Relaxed structures: Fddd SrN6(001) on Cmcm SnSe(010)

2 cells of SrN6(001) on 4 of SnSe(010), with [100] along [101]; the film is strained by +3.7% and −1.8% in the plane and +0.9% along its normal. The learned potential PET-MAD placed the film on the substrate, for up to three pairs of terminations. DFT then relaxed up to 6 Å on each side of the interface, with the rest of the substrate held and the rest of the film rigid, and the same atoms of each slab alone.

The strained slab of Fddd SrN6(001) alone (84 N and 14 Sr atoms), relaxed in r2SCAN+rVV10:
98
Lattice="4.2284 4.2553 0 -8.4568 8.5105 0 0 0 34.56" pbc="T T F"
N -2.4 4.278 6.984
N -1.765 5.261 6.981
N -1.129 6.242 6.971
N -7.468 8.365 6.97
N -4.515 10.659 6.983
N -3.878 11.64 6.98
Sr 0.332 7.402 8.582
Sr -6.01 9.529 8.582
N -1.897 2.04 9.933
N -0.727 2.084 9.919
N 0.444 2.127 9.93
N -4.011 8.422 9.932
N -2.841 8.467 9.919
N -1.67 8.511 9.93
N -0.61 5.232 9.97
N -2.952 5.323 9.96
N -1.781 5.277 9.978
N -6.953 7.358 9.971
N -5.067 11.705 9.959
N -3.896 11.659 9.978
Sr 1.393 4.208 11.377
Sr -4.95 6.336 11.377
N -3.391 4.205 12.782
N -0.146 6.334 12.796
N 0.345 7.394 12.795
N -6.488 8.461 12.796
N -5.998 9.522 12.795
N -5.505 10.588 12.782
N -0.725 2.088 13.046
N 3.016 5.28 13.045
N -3.327 7.407 13.045
N -2.839 8.471 13.046
N -0.23 3.149 13.055
N -2.344 9.532 13.055
Sr -1.773 5.274 14.421
Sr -3.887 11.657 14.421
N -2.727 3.32 15.834
N -0.825 7.231 15.838
N 0.332 7.399 15.83
N -7.168 9.359 15.838
N -6.01 9.526 15.83
N -4.841 9.703 15.834
N 0.229 4.035 15.857
N 1.392 4.233 15.851
N 2.557 4.388 15.852
N -6.113 6.163 15.857
N -4.95 6.36 15.851
N -3.786 6.516 15.852
Sr -0.72 2.082 17.271
Sr -2.834 8.465 17.271
N -1.277 6.332 18.64
N -7.62 8.46 18.64
N -2.26 4.206 18.654
N -1.769 5.266 18.653
N -4.374 10.589 18.654
N -3.884 11.649 18.653
N 0.902 3.152 18.903
N 1.39 4.216 18.903
N 1.885 5.276 18.913
N -4.953 6.344 18.903
N -4.458 7.404 18.913
N -1.213 9.535 18.903
Sr 0.341 7.401 20.279
Sr -6.001 9.529 20.279
N -1.885 1.908 21.715
N -0.722 2.105 21.709
N 0.443 2.26 21.709
N -2.939 5.103 21.696
N -1.782 5.271 21.688
N -0.613 5.448 21.691
N -6.955 7.575 21.691
N -3.999 8.291 21.715
N -2.836 8.488 21.709
N -1.672 8.643 21.709
N -5.054 11.486 21.696
N -3.896 11.654 21.688
Sr 1.387 4.219 23.165
Sr -4.955 6.346 23.165
N -3.878 4.322 24.574
N 0.316 6.237 24.574
N 0.333 7.407 24.559
N -6.027 8.365 24.574
N -6.01 9.535 24.559
N -5.992 10.705 24.574
N -0.816 0.927 24.719
N -0.724 2.092 24.741
N -0.631 3.258 24.724
N -2.931 7.31 24.719
N -2.838 8.475 24.741
N -2.746 9.641 24.724
Sr -1.781 5.285 25.968
Sr -3.895 11.668 25.968
N -2.922 3.806 27.614
N -0.633 6.758 27.61
N 0.336 7.411 27.61
N -6.975 8.886 27.61
N -6.006 9.538 27.61
N -5.036 10.189 27.614

The interface (84 N, 32 Se, 32 Sn and 14 Sr atoms), relaxed in r2SCAN+rVV10:
162
Lattice="4.2284 4.2553 0 -8.4568 8.5105 0 0 0 57.6" pbc="T T F"
Sn -3.308 4.089 6.982
Sn 0.921 4.089 6.982
Sn -7.536 8.344 6.982
Sn -3.308 8.344 6.982
Se -1.036 2.057 7.228
Se -5.265 6.312 7.228
Se -1.036 6.312 7.228
Se -5.265 10.567 7.228
Se -3.156 4.179 9.682
Se 1.073 4.179 9.682
Se -7.384 8.434 9.682
Se -3.156 8.434 9.682
Sn -1.209 1.94 9.931
Sn -5.438 6.195 9.931
Sn -1.209 6.195 9.931
Sn -5.438 10.45 9.931
Sn 1.057 2.128 12.919
Sn -3.171 6.383 12.919
Sn 1.057 6.383 12.919
Sn -3.171 10.638 12.919
Se -1.057 4.255 13.165
Se 3.171 4.255 13.165
Se -5.285 8.511 13.165
Se -1.057 8.511 13.165
Se 1.057 2.128 15.625
Se -3.171 6.383 15.625
Se 1.057 6.383 15.625
Se -3.171 10.638 15.625
Sn -1.057 4.255 15.871
Sn 3.171 4.255 15.871
Sn -5.285 8.511 15.871
Sn -1.057 8.511 15.871
Sn -3.171 4.255 18.788
Sn 1.057 4.255 18.788
Sn -7.4 8.511 18.788
Sn -3.171 8.511 18.788
Se -1.057 2.128 19.034
Se -5.285 6.383 19.034
Se -1.057 6.383 19.034
Se -5.285 10.638 19.034
Se -3.171 4.255 21.493
Se 1.057 4.255 21.493
Se -7.4 8.511 21.493
Se -3.171 8.511 21.493
Sn -1.057 2.128 21.74
Sn -5.285 6.383 21.74
Sn -1.057 6.383 21.74
Sn -5.285 10.638 21.74
Sn -3.184 10.856 24.625
Sn 1.124 2.404 24.701
Sn -3.241 6.52 24.73
Sn 1.084 6.634 24.677
Se -0.905 4.359 24.806
Se -5.273 8.458 24.938
Se 3.255 4.273 25.005
Se -0.917 8.572 24.966
Se -3.169 10.572 27.305
Se 1.143 2.142 27.426
Se 1.248 6.499 27.389
Sn -1.033 4.453 27.521
Se -3.03 6.442 27.451
Sn -5.291 8.69 27.627
Sn 3.221 4.563 27.7
Sn -1.198 8.639 27.675
N -2.075 4.303 30.434
N -3.133 8.542 30.376
N -1.385 2.068 30.54
N -1.736 3.183 30.511
N -3.522 9.641 30.513
N -3.909 10.739 30.6
Sr -2.594 6.439 31.69
Sr 3.741 4.303 31.768
N 0.471 2.191 33.074
N 1.643 2.188 33.128
N -3.521 4.328 33.142
N -0.579 5.428 33.127
N -4.578 7.481 33.128
N -1.634 8.559 33.09
N -0.462 8.568 33.131
N 0.592 5.368 33.175
N -5.749 7.539 33.168
N -6.917 7.599 33.236
N -5.643 10.695 33.156
N 1.759 5.302 33.253
Sr -1.502 3.256 34.525
Sr -3.607 9.632 34.525
N 0.071 1.119 35.923
N 3.807 4.308 35.937
N -3.026 5.375 35.938
N -2.536 6.435 35.937
N -2.044 7.501 35.923
N -5.141 11.758 35.938
N 0.135 4.321 36.186
N 0.623 5.385 36.187
N -6.207 6.449 36.186
N 1.118 6.445 36.196
N -5.72 7.513 36.187
N -5.224 8.573 36.196
Sr 1.689 2.187 37.562
Sr -0.425 8.57 37.562
N -2.652 3.077 38.998
N -1.488 3.274 38.992
N -0.324 3.429 38.993
N 2.637 4.145 38.979
N 3.794 4.312 38.972
N -3.706 6.272 38.979
N -2.549 6.44 38.972
N -1.379 6.617 38.975
N -7.722 8.744 38.975
N -4.766 9.46 38.998
N -3.603 9.657 38.992
N -2.438 9.812 38.993
Sr 0.628 5.379 40.413
Sr -5.715 7.506 40.413
N 1.693 2.18 41.794
N 2.185 3.246 41.781
N -4.158 5.374 41.781
N -0.912 7.503 41.795
N -0.422 8.563 41.794
N -7.255 9.63 41.795
N -1.979 2.193 42.044
N -1.491 3.257 42.045
N -4.093 8.576 42.044
N -3.605 9.64 42.045
N -0.996 4.318 42.054
N -3.11 10.701 42.054
Sr 3.803 4.315 43.42
Sr -2.539 6.443 43.42
N 0.522 2.017 44.837
N 1.68 2.185 44.829
N -3.493 4.489 44.833
N 0.626 5.402 44.85
N -5.717 7.529 44.85
N -1.592 8.4 44.837
N -0.434 8.568 44.829
N -5.608 10.872 44.833
N -0.537 5.204 44.856
N 1.79 5.557 44.851
N -6.88 7.332 44.856
N -4.552 7.685 44.851
Sr -1.493 3.26 46.315
Sr -3.607 9.642 46.315
N -0.361 1.234 47.73
N 3.797 4.322 47.713
N -2.616 5.281 47.737
N -2.546 6.449 47.713
N -2.476 7.617 47.73
N -4.73 11.664 47.737
N 0.602 4.215 47.787
N 0.625 5.384 47.806
N -5.74 6.342 47.787
N 0.645 6.554 47.784
N -5.718 7.512 47.806
N -5.698 8.682 47.784
Sr 1.68 2.194 49.165
Sr -0.434 8.576 49.165
N -0.387 2.858 50.543
N -1.492 3.25 50.536
N -2.597 3.64 50.545
N -2.502 9.241 50.543
N -3.606 9.633 50.536
N -4.712 10.023 50.545

The strained slab of Fddd SrN6(001) alone (84 N and 14 Sr atoms), relaxed in r2SCAN+rVV10:
98
Lattice="4.2284 4.2553 0 -8.4568 8.5105 0 0 0 33.6" pbc="T T F"
N -1.819 4.313 6.748
N -3.936 10.695 6.749
N -1.127 2.073 6.771
N -1.473 3.193 6.767
N -3.239 8.457 6.769
N -3.587 9.576 6.766
Sr 3.844 4.26 8.053
Sr -2.497 6.389 8.052
N 0.575 2.117 9.445
N -1.539 8.5 9.444
N 1.747 2.127 9.476
N -3.423 4.267 9.47
N 0.684 5.321 9.519
N 1.856 5.269 9.548
N -0.487 5.371 9.516
N -5.658 7.448 9.518
N -4.487 7.397 9.546
N -6.83 7.498 9.516
N -0.367 8.51 9.475
N -5.538 10.649 9.471
Sr -1.417 3.194 10.876
Sr -3.531 9.576 10.876
N 0.132 1.078 12.29
N 3.868 4.267 12.303
N -2.965 5.334 12.305
N -2.475 6.394 12.303
N -1.982 7.46 12.29
N -5.079 11.717 12.305
N 0.196 4.28 12.553
N 0.684 5.344 12.554
N -6.146 6.408 12.553
N 1.179 6.404 12.563
N -5.658 7.472 12.554
N -5.163 8.532 12.563
Sr 1.75 2.146 13.929
Sr -0.364 8.529 13.929
N 2.698 4.104 15.346
N 3.855 4.271 15.338
N -3.645 6.231 15.346
N -2.487 6.399 15.338
N -1.318 6.576 15.342
N -7.661 8.703 15.342
N -2.59 3.036 15.365
N -1.427 3.233 15.359
N -0.263 3.388 15.36
N -4.704 9.419 15.365
N -3.541 9.616 15.359
N -2.377 9.771 15.36
Sr 0.689 5.338 16.779
Sr -5.653 7.465 16.779
N 2.246 3.205 18.148
N -4.096 5.333 18.148
N 1.754 2.139 18.161
N -0.851 7.462 18.162
N -0.36 8.522 18.161
N -7.194 9.589 18.162
N -1.918 2.152 18.411
N -1.43 3.216 18.412
N -0.935 4.277 18.421
N -4.032 8.535 18.411
N -3.544 9.599 18.412
N -3.049 10.66 18.421
Sr 3.865 4.274 19.787
Sr -2.478 6.402 19.787
N 0.584 1.976 21.204
N 1.741 2.144 21.196
N -3.432 4.448 21.2
N -0.476 5.163 21.223
N 0.687 5.361 21.217
N 1.852 5.516 21.218
N -6.819 7.291 21.223
N -5.655 7.488 21.217
N -4.491 7.644 21.218
N -1.531 8.359 21.204
N -0.373 8.527 21.196
N -5.546 10.831 21.2
Sr -1.432 3.219 22.682
Sr -3.546 9.601 22.682
N -0.3 1.193 24.097
N 3.858 4.281 24.08
N -2.554 5.24 24.104
N -2.485 6.408 24.08
N -2.414 7.576 24.097
N -4.669 11.623 24.104
N 0.664 4.174 24.154
N 0.686 5.343 24.173
N -5.679 6.301 24.154
N 0.706 6.513 24.151
N -5.657 7.471 24.173
N -5.637 8.641 24.151
Sr 1.741 2.153 25.532
Sr -0.373 8.535 25.532
N -0.326 2.817 26.91
N -1.431 3.209 26.903
N -2.536 3.599 26.912
N -2.44 9.2 26.91
N -3.545 9.592 26.903
N -4.65 9.982 26.912
